Relaxed point defects in InSbMgTe (Pca21)

Each is one defect in a periodic cell, named by the atoms that it adds and removes. Nearby atoms may have rearranged, and its site needn't be the most stable one. Unless it was free, the lattice is the bulk crystal's, which may come from another functional.

Sb in place of one In atom (In23Mg24Sb25Te24, charge +2), relaxed in r2SCAN+rVV10:
96
Lattice="-7.9191 -9.1838 -7.5169 -7.9191 9.1838 -7.5169 15.8381 0 -7.5169" pbc="T T T"
Sb 0.641 -1.271 -19.802
In -4.651 -0.985 -18.828
In 3.254 -0.984 -18.848
In -0.707 0.969 -18.821
Mg 3.26 3.497 -18.767
Sb 3.32 -1.286 -16.055
Te 3.386 -5.763 -15.973
Te -0.604 -3.413 -15.98
Sb -4.565 -1.273 -16.032
Sb -8.533 1.285 -16.036
Sb -0.619 1.279 -16.033
Te -4.569 3.42 -15.977
Te 3.4 3.394 -15.977
In -7.191 -0.984 -15.122
In 0.703 -0.986 -15.077
In -11.142 0.969 -15.079
In -3.241 0.996 -15.085
Mg 0.744 -5.667 -15.024
Mg -3.229 -3.505 -15.012
Mg 4.643 -3.483 -14.983
In 4.614 0.947 -15.033
Mg 0.745 3.502 -15.028
Mg 4.699 5.683 -15.016
Sb 4.606 -7.913 -12.276
Sb -7.273 -1.289 -12.312
Sb 0.65 -1.278 -12.286
Sb -11.237 1.273 -12.279
Sb -3.295 1.289 -12.284
Sb 4.576 1.274 -12.261
Sb 0.648 7.909 -12.26
Te 0.631 -5.774 -12.229
Te 8.562 -5.784 -12.209
Te -11.244 -3.408 -12.207
Te -3.33 -3.403 -12.196
Te 4.585 -3.41 -12.209
Sb 8.596 -1.232 -12.22
Te -7.292 3.406 -12.208
Te 0.631 3.413 -12.229
Te 8.555 3.433 -12.217
Te -3.324 5.776 -12.233
Te 4.583 5.776 -12.226
In -4.663 -0.969 -11.409
In -8.605 0.969 -11.399
In -0.692 -8.194 -11.316
Mg -4.651 -5.692 -11.274
Mg 3.249 -5.691 -11.256
Mg 7.19 -3.557 -11.277
Mg -8.615 -3.504 -11.31
Mg -0.691 -3.508 -11.266
In 3.25 -0.994 -11.299
In 11.294 -0.978 -11.311
In -0.678 0.986 -11.337
In 7.186 1.07 -11.311
Mg -4.654 3.515 -11.283
Mg -8.607 5.687 -11.259
Mg -0.707 5.674 -11.26
Mg 7.198 5.7 -11.256
Mg 3.243 3.529 -11.248
Mg 11.171 3.524 -11.243
Sb -8.554 -7.904 -8.527
Te -4.546 -5.78 -8.475
Te -0.637 -3.388 -8.462
Te 7.338 -3.403 -8.494
Sb 3.345 -1.272 -8.514
Sb 11.243 -1.275 -8.521
Sb -4.542 -1.229 -8.538
Sb -8.554 1.241 -8.532
Sb -0.622 1.25 -8.536
Sb 7.309 1.267 -8.516
Te -4.563 3.438 -8.478
Te 3.349 3.413 -8.453
Te -8.517 5.743 -8.463
Te -0.604 5.769 -8.459
Sb -4.583 7.913 -8.525
Te -8.486 -3.408 -8.433
In 0.733 -0.989 -7.553
In 4.677 0.992 -7.565
In -7.193 8.206 -7.558
Mg -7.126 -5.751 -7.464
Mg 0.722 -5.664 -7.506
Mg -3.234 -3.55 -7.473
Mg 4.701 -3.505 -7.514
Sb -7.176 -1.017 -7.532
In 8.633 -0.987 -7.533
In 12.597 0.979 -7.549
In -3.223 1.087 -7.521
Mg -7.15 3.517 -7.476
Mg 0.72 3.503 -7.501
Mg -3.22 5.703 -7.496
Sb 0.663 -1.278 -4.764
Sb 4.62 1.271 -4.772
Te -3.323 -3.421 -4.694
Sb -3.286 1.311 -4.738
Te 0.637 3.415 -4.696
In 3.282 -0.983 -3.805
In -0.656 0.981 -3.801

Mg in place of one In atom (In23Mg25Sb24Te24, charge -1), relaxed in r2SCAN+rVV10:
96
Lattice="-7.9191 -9.1838 -7.5169 -7.9191 9.1838 -7.5169 15.8381 0 -7.5169" pbc="T T T"
Sb 0.628 -1.269 -19.807
In -4.678 -0.99 -18.849
In 3.247 -0.99 -18.838
In -0.709 0.994 -18.848
Mg 3.239 3.5 -18.801
Sb -4.607 -1.269 -16.052
Sb -8.56 1.262 -16.05
Te 3.319 -5.777 -15.994
Te -0.622 -3.411 -15.998
Sb 3.337 -1.254 -16.039
Sb -0.64 1.268 -16.048
Te -4.577 3.41 -15.997
Te 3.313 3.429 -15.999
In -7.217 -0.985 -15.061
In 0.717 -0.984 -15.09
In -11.181 0.994 -15.084
In -3.256 0.979 -15.081
In 4.709 1.018 -15.115
Mg 0.697 -5.69 -15.033
Mg -3.249 -3.499 -15.041
Mg 4.674 -3.513 -15.045
Mg 0.702 3.504 -15.031
Mg 4.667 5.679 -15.039
Sb 8.545 -1.283 -12.369
Sb 4.589 -7.918 -12.292
Sb -7.283 -1.252 -12.272
Sb 0.624 -1.271 -12.293
Sb -11.246 1.263 -12.29
Sb -3.341 1.254 -12.288
Sb 4.601 1.263 -12.303
Sb 0.627 7.913 -12.3
Te 0.609 -5.774 -12.231
Te 8.522 -5.76 -12.233
Te -11.274 -3.42 -12.241
Te -3.345 -3.431 -12.249
Te 4.58 -3.419 -12.233
Te -7.304 3.418 -12.245
Te 0.61 3.409 -12.23
Te 8.525 3.402 -12.237
Te -3.349 5.765 -12.231
Te 4.569 5.764 -12.234
In -0.719 -8.205 -11.328
Mg -4.684 -5.686 -11.274
Mg 3.241 -5.682 -11.281
Mg -8.641 -3.501 -11.28
Mg -0.727 -3.502 -11.275
Mg 7.226 -3.452 -11.269
In -4.657 -1.006 -11.273
In 3.249 -0.986 -11.341
In 11.11 -0.999 -11.335
In 7.223 0.931 -11.342
In -8.639 1.003 -11.273
In -0.725 0.981 -11.322
Mg -4.684 3.492 -11.271
Mg 3.244 3.482 -11.285
Mg 11.155 3.486 -11.284
Mg -8.648 5.675 -11.279
Mg -0.718 5.682 -11.28
Mg 7.204 5.673 -11.284
Sb -8.555 -7.922 -8.532
Te -4.579 -5.76 -8.475
Te -8.569 -3.467 -8.503
Te -0.606 -3.423 -8.478
Te 7.285 -3.415 -8.461
Sb -4.664 -1.275 -8.504
Sb 3.314 -1.271 -8.538
Sb 11.245 -1.271 -8.534
Sb -8.516 1.233 -8.503
Sb -0.646 1.275 -8.528
Sb 7.276 1.268 -8.541
Te -4.58 3.409 -8.475
Te 3.342 3.413 -8.482
Te -8.541 5.773 -8.476
Te -0.621 5.773 -8.479
Sb -4.596 7.915 -8.528
Mg -7.298 -1.097 -7.637
In 0.697 -0.983 -7.573
In 8.626 -0.984 -7.582
In -3.274 0.939 -7.585
In 4.665 0.979 -7.573
In 12.58 0.984 -7.574
In -7.219 8.19 -7.572
Mg -7.219 -5.68 -7.524
Mg 0.714 -5.69 -7.52
Mg -3.251 -3.454 -7.544
Mg 4.663 -3.499 -7.516
Mg -7.229 3.478 -7.533
Mg 0.713 3.499 -7.525
Mg -3.252 5.674 -7.522
Sb 0.622 -1.271 -4.775
Sb -3.342 1.248 -4.781
Sb 4.582 1.261 -4.774
Te -3.348 -3.415 -4.728
Te 0.612 3.408 -4.728
In 3.237 -0.992 -3.809
In -0.731 0.985 -3.814

Sb in place of one Te atom (In24Mg24Sb25Te23, charge -1), relaxed in r2SCAN+rVV10:
96
Lattice="-7.9191 -9.1838 -7.5169 -7.9191 9.1838 -7.5169 15.8381 0 -7.5169" pbc="T T T"
Sb 0.61 -1.269 -19.787
In -4.657 -0.965 -18.854
In 3.234 -0.972 -18.856
In -0.579 1.145 -18.931
Mg 3.183 3.507 -18.782
Sb -4.582 -1.257 -16.053
Sb -0.631 1.264 -16.087
Te 3.348 -5.762 -15.994
Te -0.607 -3.405 -15.993
Sb 3.334 -1.27 -16.05
Sb -8.551 1.27 -16.042
Te -4.575 3.418 -15.994
Te 3.367 3.416 -15.962
In -7.191 -0.978 -15.085
In 0.709 -0.96 -15.094
In -11.171 1.001 -15.067
In -3.218 0.991 -15.092
In 4.671 0.989 -15.078
Mg 0.713 3.494 -15.052
Mg 0.721 -5.675 -15.033
Mg -3.235 -3.487 -15.041
Mg 4.694 -3.496 -15.026
Mg 4.685 5.693 -15.029
Sb 4.641 -7.934 -12.262
Sb 8.561 -5.703 -12.255
Sb -7.272 -1.269 -12.293
Sb 0.629 -1.261 -12.294
Sb 8.529 -1.277 -12.273
Sb -11.23 1.287 -12.27
Sb -3.327 1.272 -12.291
Sb 4.597 1.272 -12.281
Sb 0.637 7.915 -12.284
Te 0.62 -5.766 -12.231
Te -11.258 -3.408 -12.234
Te -3.337 -3.41 -12.24
Te 4.552 -3.391 -12.223
Te -7.301 3.419 -12.23
Te 0.623 3.419 -12.237
Te 8.537 3.415 -12.233
Te -3.342 5.77 -12.228
Te 4.579 5.777 -12.227
In -0.702 -8.197 -11.323
Mg -4.669 -5.683 -11.284
Mg 3.263 -5.701 -11.288
Mg 7.198 -3.56 -11.265
Mg -8.631 -3.495 -11.281
Mg -0.711 -3.495 -11.276
In -4.663 -0.984 -11.321
In 3.245 -0.984 -11.332
In 11.156 -1.005 -11.332
In -8.628 0.98 -11.326
In -0.711 0.993 -11.33
In 7.218 0.985 -11.327
Mg -4.675 3.499 -11.274
Mg 3.251 3.506 -11.277
Mg 11.165 3.503 -11.278
Mg -8.634 5.689 -11.273
Mg -0.711 5.687 -11.277
Mg 7.211 5.689 -11.279
Sb -8.543 -7.903 -8.547
Te -4.562 -5.768 -8.504
Te -8.526 -3.407 -8.501
Te -0.616 -3.41 -8.474
Sb -4.594 -1.268 -8.523
Sb 3.328 -1.261 -8.532
Sb 11.254 -1.254 -8.527
Sb -8.545 1.266 -8.527
Sb -0.632 1.274 -8.53
Sb 7.292 1.277 -8.528
Te -4.574 3.419 -8.475
Te 3.348 3.422 -8.473
Te -8.522 5.781 -8.473
Te -0.608 5.775 -8.474
Sb -4.588 7.924 -8.526
Te 7.3 -3.391 -8.448
In -7.217 -0.995 -7.551
In 0.715 -0.982 -7.569
In 8.633 -0.981 -7.561
In -3.252 0.987 -7.564
In 4.676 0.99 -7.568
Mg -7.189 -5.677 -7.469
Mg 0.719 -5.681 -7.514
Mg -3.247 -3.506 -7.507
Mg 4.677 -3.494 -7.513
In 12.602 0.994 -7.541
Mg -7.205 3.503 -7.514
Mg 0.72 3.504 -7.514
Mg -3.239 5.69 -7.515
In -7.206 8.215 -7.542
Sb 0.64 -1.267 -4.777
Sb -3.335 1.259 -4.772
Sb 4.601 1.268 -4.773
Te -3.327 -3.416 -4.708
Te 0.618 3.413 -4.719
In 3.254 -0.985 -3.805
In -0.717 0.979 -3.806
